Relaxed point defects in Mo3C2 (R-3c)

Each is one defect in a periodic cell, named by the atoms that it adds and removes. Nearby atoms may have rearranged, and its site needn't be the most stable one. Unless it was free, the lattice is the bulk crystal's, which may come from another functional.

One Mo vacancy (C24Mo35), relaxed in r2SCAN:
59
Lattice="-2.5805 -7.4494 5.0667 -7.7416 1.4899 5.0667 -7.7416 -1.4899 -5.0667" pbc="T T T"
C -7.763 -1.503 -2.648
Mo -8.655 -5.971 -1.259
Mo -11.272 -1.483 -1.264
Mo -8.555 -2.885 -1.221
C -10.345 -2.975 -0.117
C -5.148 -2.945 -0.132
C -10.323 -5.977 0.105
C -12.919 -1.461 0.132
C -7.765 -1.478 0.116
C -2.576 -1.478 0.097
Mo -9.489 -4.418 1.248
Mo -6.83 -2.974 1.187
Mo -4.321 -1.569 1.246
Mo -6.93 0.035 1.243
Mo -9.423 -7.441 1.346
Mo -12.059 -6.016 1.275
Mo -6.923 -5.982 1.273
Mo -14.634 -4.403 1.302
Mo -4.328 -4.442 1.264
Mo -12.012 -2.968 1.27
Mo -14.667 -1.529 1.297
Mo -9.508 -1.55 1.269
Mo -12.074 0.082 1.29
Mo -1.756 0.063 1.255
C -12.886 -4.476 2.439
C -2.56 -4.475 2.408
C -7.745 -4.431 2.41
C -10.328 -0.016 2.438
C -5.174 -0.025 2.4
C -12.919 -7.458 2.643
C -10.329 -2.985 2.621
C -5.175 -2.983 2.627
C -7.738 -7.478 2.669
C -15.455 -2.961 2.702
Mo -8.521 -5.913 3.748
Mo -16.309 -7.487 3.809
Mo -11.135 -7.546 3.757
Mo -5.983 -7.465 3.761
Mo -13.738 -5.936 3.826
Mo -3.44 -5.901 3.768
Mo -11.225 -4.454 3.809
Mo -6.074 -4.471 3.783
Mo -8.604 -3.02 3.827
Mo -3.402 -3.024 3.77
Mo -11.13 -1.481 3.843
Mo -5.99 -1.44 3.784
Mo -8.648 -0.006 3.799
Mo -13.687 -3.019 3.865
C -10.295 -5.985 4.904
C -15.507 -5.955 4.984
C -5.164 -5.947 4.963
C -7.729 -1.48 4.977
C -12.896 -4.49 5.192
C -7.72 -4.457 5.179
Mo -11.981 -5.983 6.323
Mo -6.839 -5.979 6.329
Mo -9.478 -4.533 6.301
Mo -9.398 -1.479 6.343
C -10.315 -5.967 7.698
